Relaxed structures from a DFT study of Si on Nb's site at the 1/2⟨111⟩ screw dislocation in Nb (Im-3m)

They can include metastable forms and reference structures, such as a clean host or a free molecule. Learned potentials proposed many of the starting structures, and made any amorphous part.

The defect in the dipole's cell (Nb404Si), relaxed in PBEsol with the first 222 atoms held:
405
Lattice="20.0833 -20.8592 1.4861 20.0833 20.8592 -1.4861 0 0 8.5031" pbc="T T T"
Nb 20.99 17.399 -1.175
Nb 11.526 10.426 -0.655
Nb 15.645 8.146 -0.403
Nb 15.648 12.7 -0.422
Nb 19.699 5.807 -0.261
Nb 19.711 10.424 -0.332
Nb 19.703 15.042 -0.294
Nb 15.62 3.591 -0.241
Nb 19.57 1.177 -0.067
Nb 6.013 5.881 -0.106
Nb 19.572 19.676 -0.13
Nb 15.473 -1.025 0.122
Nb 10.142 3.651 0.221
Nb 10.147 8.156 0.206
Nb 27.484 -3.616 0.392
Nb 4.822 -1.022 0.353
Nb 14.277 5.873 0.534
Nb 14.278 10.423 0.451
Nb 18.362 8.129 0.621
Nb 18.365 12.718 0.604
Nb 22.359 15.099 0.624
Nb 8.775 1.329 0.714
Nb 4.669 3.598 0.686
Nb 18.322 17.317 0.713
Nb 31.622 -5.887 0.841
Nb 18.316 3.533 0.764
Nb 22.243 1.089 0.862
Nb 14.212 1.311 0.86
Nb 18.139 -1.093 1.017
Nb 8.76 5.883 1.038
Nb 22.065 -3.538 1.114
Nb 35.714 -3.602 1.193
Nb 3.562 -3.392 1.203
Nb 7.447 -1.036 1.178
Nb 22.019 -8.134 1.258
Nb 26.105 -5.878 1.344
Nb 12.903 8.155 1.34
Nb 12.908 12.694 1.323
Nb 26.103 -10.428 1.428
Nb 3.401 1.272 1.47
Nb 12.898 3.611 1.486
Nb 17.011 10.423 1.508
Nb 17.003 5.857 1.586
Nb 21.047 12.747 1.558
Nb 17.01 14.989 1.551
Nb 30.235 -8.16 1.673
Nb 30.24 -3.655 1.658
Nb 10.145 -1.034 1.655
Nb 20.987 3.453 1.705
Nb 20.99 17.399 1.659
Nb 16.892 1.268 1.823
Nb 7.389 3.617 1.793
Nb 20.811 -1.182 1.946
Nb 20.809 -19.681 2.008
Nb 34.369 -5.885 1.985
Nb 20.682 -5.812 2.14
Nb 24.762 -3.595 2.12
Nb 12.847 -1.041 2.131
Nb 11.53 5.879 2.225
Nb 11.526 10.426 2.18
Nb 24.733 -12.705 2.3
Nb 24.736 -8.151 2.282
Nb 2.158 -1.094 2.29
Nb 6.077 1.315 2.434
Nb 15.645 8.146 2.431
Nb 15.648 12.7 2.413
Nb 28.855 -10.43 2.534
Nb 28.852 -5.884 2.488
Nb 19.711 10.424 2.502
Nb 19.703 15.042 2.541
Nb 11.511 1.324 2.578
Nb 15.62 3.591 2.593
Nb 19.699 5.807 2.573
Nb 6.013 5.881 2.729
Nb 19.572 19.676 2.705
Nb 19.57 1.177 2.767
Nb 32.993 -3.622 2.92
Nb 23.49 -1.273 2.89
Nb 19.394 -3.457 3.008
Nb 15.473 -1.025 2.956
Nb 10.147 8.156 3.04
Nb 23.378 -5.862 3.127
Nb 10.142 3.651 3.055
Nb 23.371 -14.994 3.162
Nb 23.37 -10.428 3.205
Nb 27.484 -3.616 3.227
Nb 4.822 -1.022 3.187
Nb 14.278 10.423 3.285
Nb 27.473 -12.699 3.39
Nb 27.478 -8.159 3.373
Nb 14.277 5.873 3.369
Nb 18.365 12.718 3.439
Nb 8.775 1.329 3.548
Nb 4.669 3.598 3.52
Nb 18.362 8.129 3.456
Nb 22.359 15.099 3.459
Nb 18.322 17.317 3.547
Nb 18.316 3.533 3.599
Nb 31.622 -5.887 3.676
Nb 22.243 1.089 3.696
Nb 14.212 1.311 3.694
Nb 22.065 -3.538 3.949
Nb 18.139 -1.093 3.851
Nb 8.76 5.883 3.872
Nb 22.059 -17.322 4
Nb 35.714 -3.602 4.027
Nb 3.562 -3.392 4.038
Nb 7.447 -1.036 4.012
Nb 22.019 -8.134 4.092
Nb 26.105 -5.878 4.179
Nb 12.903 8.155 4.175
Nb 12.908 12.694 4.157
Nb 26.103 -10.428 4.262
Nb 3.401 1.272 4.305
Nb 12.898 3.611 4.321
Nb 17.011 10.423 4.342
Nb 17.003 5.857 4.421
Nb 21.047 12.747 4.392
Nb 17.01 14.989 4.386
Nb 30.235 -8.16 4.508
Nb 30.24 -3.655 4.492
Nb 10.145 -1.034 4.489
Nb 20.987 3.453 4.539
Nb 20.99 17.399 4.494
Nb 7.389 3.617 4.627
Nb 16.892 1.268 4.657
Nb 20.809 -19.681 4.843
Nb 34.369 -5.885 4.819
Nb 20.811 -1.182 4.78
Nb 20.682 -5.812 4.975
Nb 24.762 -3.596 4.954
Nb 12.847 -1.041 4.966
Nb 11.526 10.426 5.014
Nb 24.733 -12.705 5.135
Nb 24.736 -8.151 5.116
Nb 2.158 -1.094 5.124
Nb 11.53 5.879 5.059
Nb 15.648 12.7 5.247
Nb 28.852 -5.884 5.322
Nb 6.077 1.315 5.268
Nb 15.645 8.146 5.265
Nb 19.711 10.424 5.336
Nb 28.855 -10.43 5.368
Nb 11.511 1.324 5.412
Nb 15.62 3.591 5.428
Nb 19.699 5.807 5.407
Nb 19.703 15.042 5.375
Nb 19.572 19.676 5.539
Nb 19.57 1.177 5.602
Nb 6.013 5.881 5.563
Nb 23.49 -1.273 5.725
Nb 32.993 -3.622 5.755
Nb 19.394 -3.457 5.843
Nb 15.473 -1.025 5.79
Nb 10.142 3.651 5.89
Nb 10.147 8.156 5.874
Nb 23.371 -14.994 5.996
Nb 23.37 -10.427 6.039
Nb 23.378 -5.862 5.961
Nb 4.822 -1.022 6.022
Nb 27.484 -3.616 6.061
Nb 14.278 10.423 6.12
Nb 27.473 -12.699 6.225
Nb 27.478 -8.159 6.207
Nb 14.277 5.873 6.203
Nb 18.362 8.129 6.29
Nb 18.365 12.718 6.273
Nb 22.359 15.099 6.293
Nb 8.775 1.329 6.382
Nb 18.316 3.533 6.433
Nb 4.669 3.598 6.355
Nb 18.322 17.317 6.382
Nb 31.622 -5.887 6.51
Nb 22.243 1.089 6.53
Nb 14.212 1.311 6.529
Nb 18.139 -1.093 6.686
Nb 8.76 5.883 6.706
Nb 22.059 -17.322 6.834
Nb 22.065 -3.538 6.783
Nb 7.447 -1.036 6.847
Nb 22.019 -8.134 6.926
Nb 35.714 -3.602 6.861
Nb 3.562 -3.392 6.872
Nb 26.105 -5.878 7.013
Nb 12.903 8.155 7.009
Nb 12.908 12.694 6.991
Nb 26.103 -10.428 7.097
Nb 3.401 1.272 7.139
Nb 12.898 3.611 7.155
Nb 17.011 10.423 7.177
Nb 21.047 12.747 7.226
Nb 17.01 14.989 7.22
Nb 30.235 -8.16 7.342
Nb 30.24 -3.655 7.327
Nb 10.145 -1.034 7.324
Nb 17.003 5.857 7.255
Nb 20.987 3.453 7.373
Nb 16.892 1.268 7.491
Nb 7.389 3.617 7.461
Nb 20.811 -1.182 7.614
Nb 20.809 -19.681 7.677
Nb 34.369 -5.885 7.653
Nb 20.682 -5.812 7.809
Nb 24.762 -3.595 7.789
Nb 12.847 -1.041 7.8
Nb 11.53 5.879 7.894
Nb 24.733 -12.705 7.969
Nb 24.736 -8.151 7.951
Nb 2.158 -1.094 7.958
Nb 6.077 1.315 8.103
Nb 28.855 -10.43 8.202
Nb 28.852 -5.884 8.157
Nb 11.511 1.324 8.247
Nb 32.993 -3.622 8.589
Nb 23.49 -1.273 8.559
Nb 19.394 -3.457 8.677
Nb 23.371 -14.994 8.831
Nb 23.378 -5.862 8.795
Nb 23.37 -10.427 8.874
Nb 27.478 -8.159 9.042
Nb 27.473 -12.699 9.059
Nb 22.059 -17.322 9.669
Nb 27.614 10.418 -0.605
Nb 23.681 8.08 -0.381
Nb 23.691 12.775 -0.398
Nb 34.164 3.4 -0.148
Nb 30.238 1.047 0.233
Nb 30.228 5.771 0.193
Nb 36.978 -1.274 0.409
Nb 26.313 8.073 0.418
Nb 26.316 12.78 0.422
Nb 11.458 -8.116 0.644
Nb 11.462 -3.394 0.558
Nb 26.299 3.371 0.58
Nb 22.371 10.429 0.582
Nb 32.933 1.052 0.704
Nb 36.816 3.393 0.683
Nb 22.355 5.75 0.65
Nb 7.541 -5.732 0.914
Nb 32.831 5.783 0.936
Nb 26.172 -1.313 1.017
Nb 18.021 -5.759 1.226
Nb 31.606 -1.323 1.168
Nb 28.928 8.08 1.21
Nb 18.028 -15.105 1.265
Nb 22.018 -12.723 1.278
Nb 18.014 -10.428 1.303
Nb 14.086 -3.377 1.293
Nb 28.918 3.384 1.328
Nb 14.058 -8.11 1.435
Nb 25.001 10.427 1.428
Nb 14.084 -12.787 1.463
Nb 35.553 1.028 1.527
Nb 24.993 5.722 1.492
Nb 24.995 15.131 1.473
Nb 21.044 8.103 1.571
Nb 10.145 -10.476 1.666
Nb 10.15 -5.754 1.671
Nb 24.912 1.021 1.756
Nb 31.55 3.427 1.937
Nb 6.21 -3.373 2.032
Nb 31.545 8.078 1.958
Nb 16.734 -3.395 2.119
Nb 28.874 -1.32 2.126
Nb 20.681 -15.049 2.177
Nb 20.673 -10.427 2.215
Nb 27.63 10.417 2.224
Nb 16.725 -12.775 2.299
Nb 16.686 -8.091 2.265
Nb 34.301 -1.312 2.279
Nb 27.631 5.735 2.276
Nb 12.748 -10.491 2.445
Nb 12.758 -5.746 2.419
Nb 38.219 1.091 2.425
Nb 23.687 8.08 2.444
Nb 23.692 12.775 2.437
Nb 27.543 1.04 2.581
Nb 23.647 3.384 2.59
Nb 8.839 -8.085 2.711
Nb 34.169 3.384 2.688
Nb 8.834 -3.389 2.768
Nb 30.24 5.766 3.049
Nb 19.391 -17.404 3.061
Nb 19.335 -8.107 3.146
Nb 30.242 1.051 3.068
Nb 15.38 -15.118 3.248
Nb 19.335 -12.752 3.166
Nb 15.382 -5.737 3.21
Nb 36.977 -1.275 3.242
Nb 15.369 -10.447 3.283
Nb 26.299 8.072 3.263
Nb 26.317 12.775 3.259
Nb 11.462 -3.394 3.393
Nb 26.301 3.375 3.415
Nb 22.371 10.427 3.414
Nb 11.453 -8.13 3.466
Nb 32.93 1.054 3.536
Nb 36.814 3.396 3.515
Nb 22.355 5.752 3.482
Nb 7.54 -5.731 3.753
Nb 32.839 5.754 3.792
Nb 26.173 -1.314 3.851
Nb 31.606 -1.322 4.003
Nb 28.931 8.081 4.048
Nb 18.024 -15.107 4.104
Nb 22.019 -12.723 4.112
Nb 18.011 -10.425 4.142
Nb 18.02 -5.759 4.06
Nb 14.086 -3.378 4.126
Nb 28.927 3.399 4.154
Nb 14.063 -12.786 4.31
Nb 14.066 -8.091 4.274
Nb 24.989 5.717 4.323
Nb 25 10.431 4.259
Nb 24.996 15.13 4.308
Nb 35.556 1.023 4.36
Nb 21.041 8.103 4.404
Nb 10.157 -10.463 4.521
Nb 10.153 -5.755 4.506
Nb 24.914 1.022 4.59
Nb 31.553 3.426 4.794
Nb 6.209 -3.371 4.865
Nb 31.533 8.08 4.882
Nb 20.679 -15.048 5.012
Nb 16.735 -3.392 4.952
Nb 28.874 -1.318 4.959
Nb 16.699 -12.775 5.124
Nb 20.672 -10.428 5.052
Nb 16.686 -8.092 5.096
Nb 34.3 -1.314 5.113
Nb 27.629 5.74 5.12
Nb 27.628 10.41 5.07
Nb 12.757 -10.464 5.298
Nb 12.756 -5.744 5.252
Nb 38.221 1.089 5.26
Nb 23.69 8.08 5.28
Nb 23.692 12.772 5.269
Nb 27.544 1.047 5.415
Nb 23.646 3.386 5.423
Nb 8.848 -8.098 5.538
Nb 34.179 3.37 5.514
Nb 8.834 -3.391 5.604
Nb 19.39 -17.406 5.892
Nb 30.238 1.051 5.9
Nb 30.249 5.796 5.907
Nb 19.335 -12.752 6.003
Nb 19.335 -8.105 5.978
Nb 15.385 -5.731 6.044
Nb 15.378 -15.123 6.095
Nb 15.366 -10.443 6.129
Nb 36.976 -1.274 6.076
Nb 26.278 8.07 6.089
Nb 26.317 12.777 6.091
Nb 11.462 -3.394 6.226
Nb 26.3 3.374 6.249
Nb 11.461 -8.13 6.325
Nb 22.354 5.751 6.318
Nb 22.369 10.427 6.25
Nb 32.933 1.047 6.369
Nb 36.816 3.39 6.351
Nb 7.542 -5.736 6.587
Nb 32.853 5.755 6.647
Nb 26.173 -1.312 6.685
Nb 31.605 -1.322 6.837
Nb 18.023 -15.103 6.935
Nb 22.016 -12.723 6.946
Nb 18.021 -5.758 6.895
Nb 28.919 8.083 6.896
Nb 18.008 -10.429 6.974
Nb 14.086 -3.377 6.962
Nb 28.934 3.416 6.99
Nb 14.076 -8.076 7.1
Nb 24.998 10.429 7.097
Nb 24.995 15.131 7.142
Nb 14.055 -12.787 7.155
Nb 35.555 1.023 7.2
Nb 24.987 5.719 7.162
Nb 21.042 8.103 7.238
Nb 10.151 -5.758 7.34
Nb 10.166 -10.49 7.376
Nb 24.912 1.021 7.425
Nb 31.553 3.407 7.616
Nb 6.21 -3.373 7.699
Si 31.554 8.068 7.667
Nb 20.68 -15.05 7.845
Nb 16.735 -3.394 7.786
Nb 28.873 -1.32 7.794
Nb 20.673 -10.426 7.884
Nb 16.687 -8.088 7.932
Nb 34.301 -1.314 7.949
Nb 27.617 5.733 7.949
Nb 16.684 -12.776 7.968
Nb 12.761 -5.742 8.088
Nb 38.221 1.089 8.094
Nb 12.77 -10.47 8.155
Nb 27.543 1.043 8.245
Nb 23.647 3.385 8.259
Nb 8.856 -8.118 8.377
Nb 8.835 -3.389 8.437
Nb 19.391 -17.406 8.727
Nb 19.342 -12.752 8.827
Nb 19.336 -8.105 8.813
Nb 15.396 -15.127 8.924
Nb 15.385 -5.732 8.883
Nb 15.384 -10.44 8.958

The defect in the dipole's cell (Nb404Si), relaxed in PBEsol with the first 222 atoms held:
405
Lattice="20.0833 -20.8592 1.4861 20.0833 20.8592 -1.4861 0 0 8.5031" pbc="T T T"
Nb 34.175 3.365 -0.151
Nb 6.013 5.881 -0.106
Nb 15.473 -1.025 0.122
Nb 30.237 1.029 0.224
Nb 10.142 3.651 0.221
Nb 30.234 5.734 0.209
Nb 27.484 -3.616 0.392
Nb 11.457 -8.085 0.644
Nb 11.462 -3.385 0.558
Nb 32.935 1.031 0.701
Nb 8.775 1.329 0.714
Nb 36.821 3.387 0.676
Nb 4.669 3.598 0.686
Nb 26.17 -1.316 1.019
Nb 18.139 -1.093 1.017
Nb 32.847 5.721 0.962
Nb 8.76 5.883 1.038
Nb 22.065 -3.538 1.114
Nb 18.024 -5.757 1.225
Nb 31.607 -1.334 1.165
Nb 7.447 -1.036 1.178
Nb 18.022 -15.104 1.255
Nb 22.016 -12.722 1.275
Nb 18.009 -10.43 1.293
Nb 22.019 -8.134 1.258
Nb 26.105 -5.878 1.344
Nb 14.088 -3.372 1.294
Nb 28.92 3.38 1.321
Nb 26.103 -10.428 1.428
Nb 14.072 -8.076 1.438
Nb 14.071 -12.788 1.451
Nb 35.56 1.017 1.526
Nb 3.401 1.272 1.47
Nb 10.148 -5.739 1.67
Nb 30.24 -3.655 1.658
Nb 10.145 -1.034 1.655
Nb 7.389 3.617 1.793
Nb 20.811 -1.182 1.946
Nb 31.551 3.379 1.945
Nb 20.809 -19.681 2.008
Nb 31.542 8.079 2.007
Nb 20.682 -5.812 2.14
Nb 24.762 -3.595 2.12
Nb 16.736 -3.391 2.119
Nb 28.871 -1.329 2.136
Nb 12.847 -1.041 2.131
Nb 20.678 -15.047 2.173
Nb 20.67 -10.429 2.211
Nb 16.691 -12.777 2.273
Nb 24.733 -12.705 2.3
Nb 24.736 -8.151 2.282
Nb 16.692 -8.084 2.259
Nb 12.761 -5.727 2.421
Nb 38.224 1.089 2.424
Nb 6.077 1.315 2.434
Nb 12.764 -10.432 2.472
Nb 28.852 -5.884 2.488
Nb 27.535 1.036 2.581
Nb 11.511 1.324 2.578
Nb 34.175 3.365 2.683
Nb 6.013 5.881 2.729
Nb 8.831 -3.384 2.768
Nb 23.49 -1.273 2.89
Nb 19.394 -3.457 3.008
Nb 15.473 -1.025 2.956
Nb 30.234 5.734 3.043
Nb 19.392 -17.403 3.054
Nb 19.336 -8.107 3.14
Nb 23.378 -5.862 3.127
Nb 30.237 1.029 3.058
Nb 10.142 3.651 3.055
Nb 15.39 -15.137 3.239
Nb 23.371 -14.994 3.162
Nb 19.334 -12.752 3.156
Nb 23.37 -10.428 3.205
Nb 15.388 -5.726 3.211
Nb 27.484 -3.616 3.227
Nb 15.38 -10.431 3.275
Nb 27.473 -12.699 3.39
Nb 27.478 -8.159 3.373
Nb 11.462 -3.385 3.392
Nb 11.457 -8.085 3.478
Nb 32.935 1.031 3.535
Nb 8.775 1.329 3.548
Nb 36.821 3.387 3.51
Nb 4.669 3.598 3.52
Nb 32.847 5.721 3.796
Nb 22.065 -3.538 3.949
Nb 26.17 -1.316 3.853
Nb 18.139 -1.093 3.851
Nb 8.76 5.883 3.872
Nb 22.059 -17.322 4
Nb 31.607 -1.334 3.999
Nb 7.447 -1.036 4.012
Nb 18.022 -15.104 4.089
Nb 22.016 -12.722 4.109
Nb 18.009 -10.43 4.128
Nb 22.019 -8.134 4.092
Nb 18.024 -5.757 4.059
Nb 14.088 -3.372 4.128
Nb 26.105 -5.878 4.179
Nb 28.92 3.38 4.155
Nb 14.071 -12.788 4.286
Nb 26.103 -10.428 4.262
Nb 14.072 -8.076 4.272
Nb 3.401 1.272 4.305
Nb 35.56 1.017 4.36
Nb 10.148 -5.739 4.504
Nb 30.24 -3.655 4.492
Nb 10.145 -1.034 4.489
Nb 7.389 3.617 4.627
Nb 20.809 -19.681 4.843
Nb 20.811 -1.182 4.78
Nb 31.551 3.379 4.78
Nb 31.542 8.079 4.841
Nb 20.678 -15.047 5.007
Nb 20.67 -10.429 5.046
Nb 20.682 -5.812 4.975
Nb 24.762 -3.596 4.954
Nb 16.736 -3.391 4.953
Nb 28.871 -1.329 4.97
Nb 12.847 -1.041 4.966
Nb 16.691 -12.777 5.107
Nb 24.733 -12.705 5.135
Nb 24.736 -8.151 5.116
Nb 16.692 -8.084 5.093
Nb 12.764 -10.432 5.306
Nb 28.852 -5.884 5.322
Nb 12.761 -5.727 5.255
Nb 38.224 1.089 5.258
Nb 6.077 1.315 5.268
Nb 27.535 1.036 5.416
Nb 11.511 1.324 5.412
Nb 34.175 3.365 5.518
Nb 8.831 -3.384 5.602
Nb 6.013 5.881 5.563
Nb 23.49 -1.273 5.725
Nb 19.394 -3.457 5.843
Nb 15.473 -1.025 5.79
Nb 19.392 -17.404 5.888
Nb 30.237 1.029 5.892
Nb 10.142 3.651 5.89
Nb 30.234 5.734 5.878
Nb 23.371 -14.994 5.996
Nb 19.334 -12.752 5.99
Nb 23.37 -10.427 6.039
Nb 19.336 -8.107 5.975
Nb 23.378 -5.862 5.961
Nb 15.388 -5.726 6.045
Nb 15.39 -15.137 6.073
Nb 15.38 -10.431 6.11
Nb 27.484 -3.616 6.061
Nb 27.473 -12.699 6.225
Nb 27.478 -8.159 6.207
Nb 11.462 -3.385 6.226
Nb 11.457 -8.085 6.313
Nb 36.821 3.387 6.344
Nb 32.935 1.031 6.37
Nb 8.775 1.329 6.382
Nb 4.669 3.598 6.355
Nb 32.847 5.721 6.63
Nb 26.17 -1.316 6.688
Nb 18.139 -1.093 6.686
Nb 8.76 5.883 6.706
Nb 22.059 -17.322 6.834
Nb 22.065 -3.538 6.783
Nb 31.607 -1.334 6.833
Nb 7.447 -1.036 6.847
Nb 18.022 -15.104 6.923
Nb 22.016 -12.722 6.943
Nb 22.019 -8.134 6.926
Nb 18.024 -5.757 6.894
Nb 18.009 -10.43 6.962
Nb 26.105 -5.878 7.013
Nb 14.088 -3.372 6.962
Nb 28.92 3.38 6.99
Nb 14.071 -12.788 7.12
Nb 26.103 -10.428 7.097
Nb 14.072 -8.075 7.106
Nb 3.401 1.272 7.139
Nb 35.56 1.017 7.195
Nb 10.148 -5.739 7.339
Nb 30.24 -3.655 7.327
Nb 10.145 -1.034 7.324
Nb 7.389 3.617 7.461
Nb 20.811 -1.182 7.614
Nb 31.551 3.379 7.614
Nb 20.809 -19.681 7.677
Nb 31.542 8.079 7.675
Nb 20.678 -15.047 7.841
Nb 20.682 -5.812 7.809
Nb 24.762 -3.595 7.789
Nb 16.736 -3.391 7.787
Nb 28.871 -1.329 7.804
Nb 12.847 -1.041 7.8
Nb 16.691 -12.777 7.942
Nb 20.67 -10.429 7.88
Nb 16.692 -8.084 7.927
Nb 24.733 -12.705 7.969
Nb 24.736 -8.151 7.951
Nb 12.764 -10.432 8.14
Nb 12.761 -5.727 8.089
Nb 38.224 1.089 8.092
Nb 6.077 1.315 8.103
Nb 28.852 -5.884 8.157
Nb 11.511 1.324 8.247
Nb 27.535 1.036 8.25
Nb 8.831 -3.384 8.437
Nb 23.49 -1.273 8.559
Nb 19.392 -17.403 8.723
Nb 19.394 -3.457 8.677
Nb 23.371 -14.994 8.831
Nb 19.334 -12.752 8.824
Nb 19.336 -8.107 8.809
Nb 23.378 -5.862 8.795
Nb 15.39 -15.137 8.907
Nb 15.38 -10.431 8.944
Nb 23.37 -10.427 8.874
Nb 15.388 -5.726 8.88
Nb 27.478 -8.159 9.042
Nb 27.473 -12.699 9.059
Nb 22.059 -17.322 9.669
Nb 20.985 17.393 -1.18
Nb 11.531 10.426 -0.662
Nb 27.609 10.428 -0.586
Nb 23.661 8.091 -0.372
Nb 15.67 8.163 -0.395
Nb 15.673 12.685 -0.412
Nb 23.662 12.761 -0.387
Nb 19.701 5.835 -0.253
Nb 19.714 10.422 -0.304
Nb 19.705 15.015 -0.285
Nb 15.624 3.599 -0.234
Nb 19.572 1.182 -0.069
Nb 19.574 19.672 -0.131
Nb 10.151 8.156 0.204
Nb 36.983 -1.28 0.412
Nb 4.823 -1.023 0.351
Nb 26.297 8.075 0.445
Nb 14.274 10.424 0.437
Nb 26.297 12.78 0.432
Nb 14.284 5.88 0.539
Nb 26.292 3.37 0.584
Nb 22.36 5.74 0.642
Nb 22.327 10.425 0.607
Nb 18.392 12.675 0.636
Nb 22.361 15.109 0.613
Nb 18.39 8.175 0.653
Nb 18.325 17.309 0.716
Nb 31.624 -5.889 0.842
Nb 18.318 3.543 0.767
Nb 7.531 -5.727 0.918
Nb 22.242 1.09 0.86
Nb 14.214 1.313 0.861
Nb 35.719 -3.61 1.201
Nb 3.559 -3.395 1.198
Nb 28.921 8.079 1.238
Nb 12.911 8.158 1.336
Nb 12.915 12.691 1.32
Nb 12.899 3.613 1.489
Nb 24.986 5.726 1.499
Nb 17.026 10.426 1.514
Nb 24.973 10.426 1.451
Nb 24.984 15.127 1.472
Nb 17.016 5.883 1.597
Nb 21.033 8.125 1.579
Nb 21.034 12.725 1.562
Nb 17.022 14.967 1.564
Nb 10.146 -10.432 1.685
Nb 30.238 -8.16 1.672
Nb 20.986 3.459 1.701
Nb 20.989 17.393 1.656
Nb 24.908 1.022 1.755
Nb 16.892 1.271 1.825
Nb 34.376 -5.891 1.991
Nb 6.205 -3.374 2.029
Nb 11.534 5.882 2.226
Nb 11.533 10.425 2.178
Nb 27.614 10.428 2.241
Nb 34.307 -1.322 2.28
Nb 2.158 -1.095 2.288
Nb 27.617 5.725 2.293
Nb 15.655 8.152 2.431
Nb 15.657 12.696 2.413
Nb 23.673 12.764 2.438
Nb 28.858 -10.431 2.532
Nb 23.674 8.087 2.452
Si 19.676 10.426 2.479
Nb 19.699 15.032 2.541
Nb 23.642 3.391 2.594
Nb 15.621 3.592 2.593
Nb 19.696 5.818 2.573
Nb 8.837 -8.083 2.709
Nb 19.573 19.673 2.705
Nb 19.57 1.182 2.767
Nb 32.994 -3.623 2.923
Nb 10.15 8.156 3.038
Nb 36.982 -1.278 3.245
Nb 4.822 -1.025 3.185
Nb 26.303 8.075 3.279
Nb 14.308 10.424 3.276
Nb 26.304 12.779 3.265
Nb 26.292 3.371 3.418
Nb 14.282 5.875 3.373
Nb 18.374 8.138 3.448
Nb 22.342 10.424 3.41
Nb 18.372 12.712 3.432
Nb 22.344 15.074 3.448
Nb 22.343 5.776 3.476
Nb 18.314 3.539 3.602
Nb 18.321 17.312 3.551
Nb 31.625 -5.889 3.677
Nb 22.241 1.091 3.694
Nb 14.213 1.312 3.697
Nb 7.531 -5.728 3.752
Nb 35.714 -3.603 4.028
Nb 3.559 -3.397 4.038
Nb 28.924 8.08 4.071
Nb 12.914 8.157 4.171
Nb 12.917 12.692 4.155
Nb 12.898 3.612 4.324
Nb 24.984 5.731 4.334
Nb 17.063 10.425 4.31
Nb 25.014 10.427 4.282
Nb 24.983 15.122 4.306
Nb 16.994 5.846 4.437
Nb 21.023 8.136 4.379
Nb 21.021 12.711 4.362
Nb 17 15.003 4.403
Nb 10.148 -10.432 4.52
Nb 30.237 -8.161 4.506
Nb 20.984 3.462 4.537
Nb 20.987 17.389 4.491
Nb 24.907 1.024 4.59
Nb 16.893 1.271 4.659
Nb 34.373 -5.887 4.824
Nb 6.205 -3.374 4.862
Nb 11.536 10.426 5.008
Nb 34.306 -1.321 5.117
Nb 2.157 -1.097 5.122
Nb 27.617 5.727 5.128
Nb 11.534 5.881 5.061
Nb 27.612 10.428 5.081
Nb 15.673 12.691 5.24
Nb 23.668 8.099 5.279
Nb 15.672 8.156 5.256
Nb 19.709 10.426 5.281
Nb 23.668 12.752 5.265
Nb 28.858 -10.431 5.367
Nb 23.642 3.393 5.424
Nb 15.621 3.594 5.433
Nb 19.692 5.833 5.398
Nb 19.696 15.017 5.367
Nb 8.839 -8.084 5.543
Nb 19.573 19.673 5.54
Nb 19.57 1.18 5.603
Nb 32.994 -3.622 5.758
Nb 10.152 8.157 5.872
Nb 4.822 -1.026 6.02
Nb 36.982 -1.278 6.079
Nb 26.301 8.072 6.116
Nb 14.291 10.424 6.115
Nb 26.302 12.784 6.102
Nb 14.28 5.881 6.209
Nb 26.291 3.371 6.251
Nb 22.353 5.758 6.318
Nb 18.376 8.149 6.301
Nb 22.347 10.424 6.26
Nb 18.377 12.7 6.285
Nb 22.355 15.093 6.289
Nb 18.319 3.542 6.438
Nb 18.325 17.309 6.388
Nb 31.625 -5.888 6.512
Nb 22.242 1.091 6.527
Nb 14.213 1.311 6.532
Nb 7.531 -5.73 6.587
Nb 35.714 -3.605 6.868
Nb 3.558 -3.399 6.867
Nb 28.922 8.081 6.908
Nb 12.914 8.157 7.003
Nb 12.918 12.693 6.987
Nb 24.995 10.427 7.108
Nb 24.984 15.122 7.138
Nb 12.901 3.614 7.16
Nb 24.986 5.731 7.166
Nb 21.034 8.121 7.225
Nb 17.038 10.424 7.161
Nb 21.035 12.727 7.21
Nb 17.014 14.982 7.228
Nb 30.239 -8.162 7.34
Nb 17.007 5.866 7.262
Nb 10.15 -10.432 7.354
Nb 24.909 1.021 7.424
Nb 20.983 3.459 7.369
Nb 16.893 1.273 7.494
Nb 34.372 -5.891 7.661
Nb 6.205 -3.375 7.696
Nb 11.533 5.882 7.894
Nb 34.305 -1.32 7.951
Nb 2.158 -1.096 7.955
Nb 27.616 5.724 7.962
Nb 28.856 -10.431 8.2
Nb 23.643 3.39 8.257
Nb 8.838 -8.084 8.38
Nb 32.996 -3.624 8.594
